Relaxed structures: amorphous Si0.7La0.3O1.35N0.34 on 4H-SiC

The learned potential PET-MAD made the insulator by melting and quenching. DFT then relaxed each cell, the stacks only partly.

A cell of the glass alone (La12N14O55Si29), relaxed in r2SCAN:
110
Lattice="11.1516 -0.1752 0.2595 -0.1752 11.8337 0.1343 0.2595 0.1343 11.7675" pbc="T T T"
O 2.216 11.426 0.446
Si 10.217 3.159 0.552
La 10.554 11.315 0.571
La 11.009 7.52 0.836
La 4.043 5.44 1.026
O 4.412 3.081 1.098
La 7.556 0.732 1.243
La 2.285 1.673 1.406
O 0.339 3.222 1.371
N 9.06 4.113 1.508
O 2.186 6.85 1.522
O 5.033 7.436 1.79
La 3.41 9.184 1.807
N 6.542 5.238 1.929
O 7.746 7.715 1.883
O 7.259 10.338 2.027
O 9.83 9.321 2.052
O 0.765 0.107 2.299
O 9.463 0.408 2.421
Si 6.444 6.859 2.388
Si 8.28 9.199 2.473
Si 7.795 4.275 2.613
O 3.829 11.197 2.708
O 7.424 2.69 2.988
Si 1.566 6.66 3.022
O 11.109 6.471 3.065
O 5.997 0.828 3.309
Si 10.649 0.22 3.523
Si 4.433 0.464 3.628
O 3.481 1.744 3.718
La 10.686 4.177 3.712
O 2.056 8.133 3.667
N 2.076 5.31 3.848
O 6.235 7.078 4.031
O 8.275 4.801 4.099
O 8.135 8.906 4.121
O 10.945 1.729 4.297
Si 6.901 1.816 4.277
O 8.022 0.885 4.945
N 10.056 10.998 4.897
Si 6.908 8.239 4.978
O 4.367 4.601 5.285
Si 2.969 5.42 5.282
Si 2.359 8.247 5.307
O 5.879 9.45 5.304
O 4.439 11.808 5.333
O 6.141 2.675 5.377
O 3.308 9.546 5.383
O 3.321 6.975 5.649
Si 9.153 0.005 5.718
Si 11.226 1.992 5.948
La 6.581 5.01 5.889
Si 4.627 10.287 5.877
O 1.541 1.653 6.076
La 3.687 2.359 6.15
N 10.953 3.632 6.232
O 7.559 7.465 6.212
N 0.962 8.328 6.168
La 9.766 8.878 6.151
O 9.999 1.112 6.641
O 2.232 4.714 6.584
O 8.403 10.862 7.009
Si 0.742 4.401 7.234
O 4.74 10.578 7.443
O 1.57 10.563 7.501
Si 1.047 8.955 7.727
O 0.143 5.624 8.151
O 7.842 2.286 8.335
N 5.82 4.202 8.255
O 1.185 3.385 8.466
N 10.602 8.881 8.485
Si 1.372 11.685 8.602
O 0.248 0.885 8.719
N 2.69 1.138 8.68
O 5.338 1.496 8.651
O 2.198 8.265 8.722
La 8.897 0.431 8.771
O 3.749 6.034 8.777
Si 5.077 10.159 8.94
Si 6.46 2.775 8.983
O 5.181 8.549 8.973
Si 1.334 2.081 9.353
Si 5.041 5.187 9.39
O 6.559 10.72 9.37
Si 4.134 0.842 9.541
Si 2.78 7.045 9.62
Si 9.904 8.447 9.938
O 8.29 8.815 9.85
O 1.264 10.88 10.017
N 3.97 10.941 10.004
Si 11.143 5.563 10.066
N 6.063 6.222 10.347
O 1.524 6.289 10.343
Si 5.436 7.762 10.391
N 10.05 6.824 10.488
O 4.259 4.262 10.584
Si 7.357 9.896 10.584
N 6.619 2.911 10.717
O 1.319 1.989 10.926
N 10.573 4.253 10.918
O 3.84 7.504 10.851
O 4.19 1.622 10.973
Si 2.536 10.563 10.969
La 8.225 5.153 11.247
O 10.44 9.321 11.214
O 8.181 11.143 11.209
Si 5.06 2.979 11.317
O 6.165 8.971 11.295
O 2.192 9.169 11.711
O 9.779 1.826 11.893

A cell of the glass alone (La12N14O55Si29), relaxed in r2SCAN:
110
Lattice="11.9736 0.0156 0.0471 0.0156 11.9405 0.2021 0.0471 0.2021 11.055" pbc="T T T"
O 2.74 4.226 0.327
O 5.267 5.135 0.508
O 7.103 7.386 0.456
Si 9.266 1.77 0.567
O 10.679 10.522 0.575
Si 4.236 3.882 0.737
O 10.752 2.49 0.867
O 3.424 1.111 1.021
O 8.166 2.85 1.041
La 7.526 5.017 1.092
La 0.7 9.812 1.125
O 8.143 9.911 1.108
Si 11.474 3.943 1.243
O 10.591 7.104 1.299
Si 9.467 10.82 1.586
N 9.101 0.508 1.673
La 5.103 10.603 1.906
O 10.268 4.695 2.181
O 0.583 3.488 2.309
N 4.216 3.303 2.374
Si 3.984 1.562 2.517
O 2.876 10.63 2.476
Si 10.205 6.264 2.617
O 0.556 11.691 2.702
O 0.908 8.354 2.781
O 5.361 8.508 2.78
O 4.959 5.862 2.954
O 8.606 6.416 2.958
O 9.876 10.186 3.022
N 5.334 0.663 3.056
O 6.715 3.951 3.229
La 11.258 1.577 3.333
Si 5.15 4.31 3.437
Si 2.008 11.615 3.435
La 7.499 1.727 3.49
N 2.685 1.211 3.615
Si 5.163 7.282 3.777
O 11.079 6.759 3.852
Si 0.179 7.959 4.135
La 2.049 3.664 4.256
Si 8.166 6.938 4.476
Si 9.693 9.699 4.555
O 6.551 6.833 4.687
N 8.567 8.497 4.741
O 4.411 4.102 4.868
O 4.064 7.314 4.927
N 11.366 9.306 4.942
O 1.745 10.876 4.908
N 9.515 1.713 5.078
O 0.143 2.936 5.052
O 1.12 7.234 5.256
La 4.335 0.441 5.504
O 8.998 5.937 5.473
Si 0.327 10.499 5.639
N 9.01 10.834 5.642
O 6.305 1.784 5.733
O 11.45 11.918 5.784
Si 9.788 0.273 5.906
O 5.26 10.031 5.868
La 4.645 5.837 6.52
O 2.059 5.186 6.644
Si 0.941 6.34 6.579
O 11.387 5.678 6.671
O 2.787 1.532 6.826
La 10.759 3.026 6.823
La 7.686 9.288 6.775
N 6.705 4.424 6.863
Si 9.817 6.229 6.86
Si 6.63 2.747 6.99
O 0.69 10.029 7.146
Si 4.623 9.636 7.285
O 3.242 10.495 7.478
O 9.75 0.468 7.607
N 9.593 7.704 7.578
O 8.008 2.216 7.769
O 9.223 4.954 7.812
O 4.613 8.128 7.814
O 1.046 7.241 7.931
Si 7.559 5.099 8.144
Si 1.954 1.537 8.191
O 5.481 2.474 8.162
O 0.751 2.632 8.209
Si 1.787 10.52 8.197
O 5.707 10.492 8.225
N 7.263 6.712 8.635
Si 8.605 1.01 8.674
O 1.445 11.965 8.786
O 4.514 4.92 8.89
Si 8.784 7.435 9.028
Si 5.51 3.663 9.299
O 7.518 11.837 9.314
La 1.892 4.541 9.437
Si 1.452 7.835 9.376
O 1.79 9.447 9.433
O 2.859 1.95 9.523
O 7.067 4.239 9.519
O 8.508 8.933 9.701
Si 6.041 11.176 9.662
O 2.673 6.994 9.945
O 9.3 1.614 10.006
La 5.131 7.129 10.034
O 9.641 6.56 10.144
O 0.112 7.79 10.307
N 4.89 11.985 10.486
Si 4.085 1.478 10.559
O 6.217 9.79 10.611
N 4.992 2.92 10.727
Si 11.087 6.626 10.917
N 11.849 5.137 10.984
Si 7.633 9.05 11.083

A cell of the glass alone (La12N14O55Si29), relaxed in r2SCAN:
110
Lattice="11.3646 -0.1708 0.1117 -0.1708 11.7195 -0.2276 0.1117 -0.2276 11.9666" pbc="T T T"
O 5.347 8.014 0.015
Si 9.942 0.842 0.133
O 6.148 10.527 0.123
N 0.781 5.632 0.317
O 8.655 9.699 0.354
O 8.687 4.849 0.547
La 2.781 7.183 0.494
O 5.294 4.095 0.592
O 1.515 3.017 0.655
O 9.665 2.343 0.787
Si 5.692 9.236 1.03
O 8.764 7.256 1.111
O 3.509 0.188 1.191
Si 2.737 1.824 1.22
O 10.46 -0.081 1.331
O 1.862 9.76 1.263
Si 1.084 4.401 1.428
Si 8.467 8.724 1.66
O 4.337 9.555 1.785
O 2.53 5.022 2.036
O 6.89 8.851 2.049
Si 3.033 10.608 1.963
Si 5.059 3.699 2.087
O 3.795 2.648 2.275
O 1.691 1.306 2.436
O 6.34 2.781 2.556
O 0.118 3.966 2.66
O 9.487 9.067 2.821
La 10.804 1.301 3.209
N 4.889 5.016 3.253
O 2.88 7.179 3.322
Si 3.245 5.556 3.383
O 0.709 9.089 3.547
O 3.144 10.988 3.544
O 0.38 6.59 3.815
O 8.174 1.422 3.915
Si 6.908 2.496 4.001
Si 10.581 9.495 4.01
Si 1.435 7.75 4.144
O 10.598 11.084 4.092
La 2.922 1.528 4.547
O 6.71 10.586 4.481
O 2.593 4.805 4.687
Si 5.933 5.303 4.655
O 6.79 6.624 4.734
O 6.988 3.941 4.777
Si 7.372 0.328 5.009
O 6.102 1.458 5.007
La 11.308 4.603 4.987
O 0.679 2.164 5.228
O 10.01 8.781 5.354
N 1.883 8.019 5.711
La 4.148 9.982 5.723
La 7.588 8.601 5.787
O 4.893 5.205 5.913
O 9.856 2.983 6.19
Si 3.403 4.57 6.202
O 8.289 0.464 6.315
N 3.44 2.94 6.4
O 3.987 0.436 6.715
Si 11.183 2.17 6.755
Si 2.547 7.299 7.091
O 4.114 7.735 7.077
N 5.916 9.45 7.107
La 7.708 3.169 7.328
N 2.465 5.527 7.264
O 11.2 5.689 7.258
O 10.721 0.708 7.362
La 11.029 8.073 7.415
Si 4.136 1.886 7.513
Si 9.176 0.234 7.692
O 9.004 10.342 7.735
N 0.652 3.27 7.792
Si 0.939 4.938 7.931
O 5.586 2.506 7.987
O 7.668 5.166 8.239
N 8.551 7.778 8.178
Si 5.107 8.473 8.236
N 1.728 8.095 8.322
N 8.461 1.25 8.78
Si 7.557 6.618 8.928
O 3.402 1.737 8.997
Si 8.81 9.246 8.98
N 5.947 7.246 9.07
N 4.103 9.217 9.408
O 0.984 5.222 9.569
Si 2.443 8.927 9.571
O 10.247 9.228 9.717
La 1.29 2.234 9.992
O 7.577 9.695 9.953
O 1.887 10.465 9.986
Si 7.777 1.236 10.281
O 6.173 1.08 10.435
La 5.039 3.286 10.449
La 4.157 11.39 10.449
N 7.475 6.329 10.724
Si 5.773 6.757 10.696
O 8.016 2.79 10.856
O 10.586 3.646 10.855
O 4.518 5.75 10.877
O 10.157 6.218 10.889
O 1.877 8.113 10.918
O 11.218 0.548 10.985
Si 11.379 5.133 10.991
Si 7.756 10.366 11.405
N 8.528 0.193 11.456
La 0.26 9.897 11.542
O 3.428 1.764 11.586
Si 9.258 3.296 11.759
Si 8.769 6.086 11.773

A cell of the glass alone (La12N14O55Si29), relaxed in r2SCAN:
110
Lattice="11.7921 -0.1352 -0.0303 -0.1352 11.7389 0.0792 -0.0303 0.0792 11.7355" pbc="T T T"
O 10.839 1.624 0.402
La 8.499 2.671 0.588
O 3.284 1.373 0.655
O 1.656 3.689 0.661
N 1.881 9.598 0.762
O 0.513 6.209 0.999
La 1.135 1.69 1.627
O 5.916 9.79 1.577
O 4.941 4.283 1.846
Si 1.978 9.832 2.374
O 5.931 1.959 2.593
O 7.974 8.798 2.721
O 7.505 11.6 2.672
Si 6.922 10.068 2.781
La 6.54 6.074 2.859
O 1.329 11.271 2.896
O 3.509 9.928 3.04
Si 5.047 3.277 3.131
O 1.072 8.686 3.075
O 5.047 7.587 3.214
N 8.5 2.333 3.288
Si 7.229 1.26 3.366
O 1.784 4.685 3.52
O 10.291 7.719 3.748
La 0.539 6.554 3.788
Si 4.566 8.958 3.906
N 3.784 2.779 4.137
O 5.995 4.184 4.134
N 8.635 5.001 4.122
Si 8.89 8.459 4.063
N 1.23 2.047 4.248
N 5.972 9.971 4.206
Si 9.083 3.408 4.435
Si 2.243 3.461 4.444
La 3.114 0.285 4.508
O 10.721 3.241 4.692
La 11.503 9.815 4.663
O 6.572 0.852 4.834
O 9.197 9.835 4.775
O 7.903 7.392 4.883
O 10.61 0.592 5.053
Si 11.641 1.962 5.142
O 3.659 8.578 5.175
Si 8.396 5.934 5.465
Si 6.276 11.021 5.553
O 1.16 7.965 5.745
N 1.67 10.62 5.848
O 1.946 4.007 6.006
O 8.563 3.147 6.079
Si 2.347 9.041 6.065
O 4.727 10.999 6.147
La 5.935 3.31 6.281
O 7.089 5.567 6.515
O 9.684 5.957 6.467
Si 10.448 0.502 6.694
O 7.328 10.858 6.696
N 11.73 1.632 6.893
O 10.184 8.305 7.34
O 10.672 10.77 7.307
O 3.719 2.882 7.431
O 9.2 1.18 7.512
Si 2.487 3.998 7.538
Si 9.046 2.842 7.634
N 3.052 9.265 7.635
Si 4.175 10.536 7.634
O 5.742 1.506 7.704
O 3.438 0.268 7.827
Si 9.699 6.853 7.819
O 5.553 7.386 7.854
Si 6.753 6.403 7.955
O 3.094 5.346 8.069
Si 4.26 1.609 8.348
Si -0.035 2.556 8.443
O 8.195 6.981 8.382
Si 10.129 9.57 8.367
O 7.702 3.223 8.461
N 10.409 3.488 8.455
O 1.388 3.312 8.571
La 1.303 10.755 8.554
O 5.258 10.455 8.763
La 7.149 11.643 8.901
O 10.592 6.181 8.985
O 6.401 5.261 9.115
La 3.666 7.364 9.165
N 8.782 9.943 9.192
O 11.395 9.346 9.346
O 11.495 1.201 9.57
Si 10.35 4.722 9.743
Si 7.414 4.171 9.845
N 4.089 1.905 9.958
O 1.997 8.817 10.121
O 8.861 1.409 10.462
N 8.89 4.55 10.568
O 2.81 11.229 10.6
O 11.665 4.59 10.673
Si 10.352 0.877 10.805
Si 8.889 9.836 10.87
O 6.568 3.46 11.029
O 2.458 5.676 10.954
Si 3.924 0.691 11.103
N 4.496 9.058 11.174
Si 2.919 9.635 11.219
O 7.28 10.198 11.21
O 10.033 11.049 11.299
La 3.922 3.812 11.47
O 5.223 11.703 11.533
La -0.008 8.352 11.566
O 9.508 8.561 11.596
Si 1.109 5.172 11.734
Si 5.684 10.111 11.723

A cell of the glass alone (La12N14O55Si29), relaxed in r2SCAN:
110
Lattice="11.7418 0.2418 0.0446 0.2418 11.5033 -0.2338 0.0446 -0.2338 11.7432" pbc="T T T"
Si 2.361 6.957 0.24
O 2.006 10.397 0.264
La 7.591 10.972 0.253
La 4.887 2.563 0.502
Si 10.754 3.787 0.62
O 6.327 8.202 0.621
Si 2.021 3.75 1.027
N 2.528 5.482 1.034
O 10.956 7.313 1.103
O 10.923 0.421 1.197
O 7.362 1.581 1.244
O 0.436 3.812 1.391
O 2.369 8.117 1.419
Si 1.854 9.643 1.673
N 9.669 3.36 1.805
O 5.049 5.403 2.041
O 7.008 3.885 2.129
Si 8.187 2.69 2.159
Si 6.466 7.995 2.204
N 0.217 9.455 2.229
Si 10.973 11.141 2.346
N 3.103 3.53 2.42
Si 3.486 5.191 2.377
O 9.393 10.653 2.38
Si 11.259 8.116 2.456
O 7.23 6.577 2.554
O 7.427 9.231 2.633
O 2.623 10.63 2.693
Si 6.454 5.197 2.866
O 5.067 8.028 3.027
O 9.896 8.3 3.317
O 0.544 7.008 3.353
Si 8.804 9.51 3.471
O 3.799 1.247 3.626
O 8.35 2.118 3.676
O 3.082 6.003 3.712
O 11.08 0.457 3.901
Si 2.919 2.66 3.867
Si 3.503 11.297 3.91
O 1.385 2.361 4.239
La 10.708 3.003 4.248
Si 1.915 7.032 4.178
O 2.622 8.501 4.21
O 4.677 10.215 4.259
O 6.149 4.91 4.429
Si 4.341 8.615 4.372
N 8.563 10.072 4.996
O 3.517 3.497 5.122
La 0.663 10.342 5.375
O 2.414 -0.014 5.483
La 7.831 0.91 5.594
O 8.588 4.632 5.603
Si 7.04 4.288 5.708
O 1.648 6.466 5.663
O 4.585 7.763 5.672
O 7.461 7.709 5.863
O 9.842 1.819 6.132
O 6.546 2.788 6.059
O 11.652 3.937 6.278
La 4.141 5.611 6.322
Si 7.974 9.158 6.303
La 2.067 2.424 6.735
O 0.494 0.812 6.937
O 6.41 5.096 7.025
O 0.507 8.508 6.97
Si 1.054 7 7.119
O 10.584 11.015 7.063
Si 10.665 1.098 7.323
N 6.777 10.087 7.256
La 8.494 6.411 7.432
O 11.48 6.289 7.48
O 9.107 8.731 7.459
Si 11.489 4.641 7.71
O 3.9 3.753 7.936
N 2.324 6.698 8.176
N 7.882 1.1 8.341
Si 6.989 11.429 8.402
La 6.091 3.07 8.55
O 0.989 3.82 8.506
O 10.045 4.521 8.499
Si 6.334 9.159 8.683
O 10.44 1.774 8.762
O 6.59 7.603 8.821
La 10.673 9.499 8.874
N 5.307 0.717 9.104
O 4.913 9.591 9.369
Si 9.026 1.481 9.537
O 1.707 9.002 9.632
O 7.36 10.204 9.62
Si 2.219 7.408 9.684
O 8.014 5.407 9.773
La 2.804 4.382 9.885
Si 4.713 11.16 9.899
O 3.081 11.315 9.884
Si 9.321 4.48 9.995
O 8.648 2.975 10.173
O 0.427 11.12 10.221
O 10.291 7.575 10.259
Si 1.877 10.415 10.441
O 5.268 4.019 10.608
N 9.313 0.282 10.734
N 3.537 6.975 10.711
La 5.994 6.366 10.761
N 1.072 6.605 10.865
N 10.463 4.917 11.241
Si 11.107 6.608 11.256
Si 10.812 0.703 11.411
O 11.165 2.278 11.382
N 2.753 2.693 11.521
O 5.106 -0.09 11.641

A cell of the glass alone (La12N14O55Si29), relaxed in r2SCAN:
110
Lattice="11.8528 0.3246 0.1606 0.3246 11.9761 -0.116 0.1606 -0.116 11.3846" pbc="T T T"
La 3.669 10.089 0.245
O 3.238 0.429 0.411
N 0.808 7.074 0.435
Si 2.904 1.98 0.458
O 6.242 3.642 0.501
O 6.21 0.593 0.581
Si 0.25 8.63 0.674
O 6.206 6.146 0.905
O 9.245 6.655 0.874
La 10.276 2.02 1.067
N 1.411 9.779 1.156
Si 9.09 8.199 1.546
Si 6.588 4.748 1.62
O 11.423 12.129 1.612
O 2.953 2.731 1.948
N 10.656 8.814 1.987
O 4.818 9.921 1.978
Si 6.543 0.937 2.089
O 8.097 4.382 2.127
Si 0.74 10.942 2.142
O 10.705 3.982 2.305
O 8.166 1.255 2.376
La 11.985 6.279 2.547
O 5.596 2.068 2.654
O 8.096 8.345 2.771
O 1.788 11.962 2.848
O 5.694 4.627 2.976
Si 9.414 4.5 3.106
O 6.929 11.711 3.121
O 9.396 10.873 3.375
Si 2.694 3.189 3.465
O 1.166 7.657 3.512
Si 10.56 9.703 3.455
O 2.195 4.748 3.565
O 9.681 6.009 3.564
Si 8.5 12.157 3.569
O 11.899 10.591 3.674
Si 5.537 3.224 3.789
La 5.329 9.928 4.019
O 1.456 2.31 4.092
Si 1.381 0.694 4.402
O 9.228 3.553 4.445
N 4.052 3.109 4.541
Si 1.99 8.002 4.803
O 6.69 3.023 4.882
O 3.343 8.908 4.884
O 10.226 9.03 4.888
La 8.632 7.397 5.046
O 2.775 0.257 5.082
N 8.424 0.94 5.134
Si 1.788 5.158 5.192
Si 8.217 2.621 5.314
O 12.041 5.365 5.258
O 0.119 0.606 5.411
O 2.502 6.583 5.484
O 6.732 8.727 5.728
O 5.364 11.607 5.933
O 1.084 8.636 6.054
La 10.539 11.383 6.173
Si 3.774 3.303 6.269
N 2.259 3.986 6.311
Si 3.6 0.246 6.48
La 11.986 3.351 6.547
O 3.983 1.799 6.932
O 8.268 2.87 6.893
O 8.026 10.665 7.019
O 4.9 4.161 7.11
Si 6.93 9.462 7.178
N 8.857 6.325 7.316
La 6.683 0.813 7.373
La 3.643 8.643 7.351
O 11.536 7.068 7.525
Si 0.362 8.21 7.459
N 3.053 11.392 7.553
O 6.176 6.421 7.67
O 5.523 9.697 7.894
O 9.416 0.563 8.123
O 10.708 4.556 8.116
Si 10.316 6.131 8.121
O 3.665 6.354 8.098
Si 4.965 5.417 8.153
N 11.242 9.873 8.153
Si 7.619 6.866 8.288
O 7.78 8.526 8.257
N 1.044 1.701 8.537
Si 1.595 0.16 8.587
N 1.558 8.361 8.748
La 9.208 2.739 9.003
Si 0.53 9.605 9.33
La 9.221 10.512 9.448
O 7.208 11.622 9.44
O 1.213 11.097 9.519
N 6.544 2.251 9.625
O 1.32 4.198 9.721
O 10.152 6.734 9.681
N 5.298 4.939 9.814
Si 0.809 2.701 9.924
N 7.53 6.548 9.997
La 2.29 6.172 10.09
Si 7.076 0.92 10.542
O 11.058 2.913 10.468
Si 5.546 3.34 10.477
Si 5.926 6.364 10.725
O 4.791 7.495 10.668
O 8.689 1.052 10.849
Si 8.977 7.033 10.752
O 11.532 9.581 10.843
O 4.079 2.754 10.9
O 1.523 2.095 11.304
O 8.846 8.626 11.339
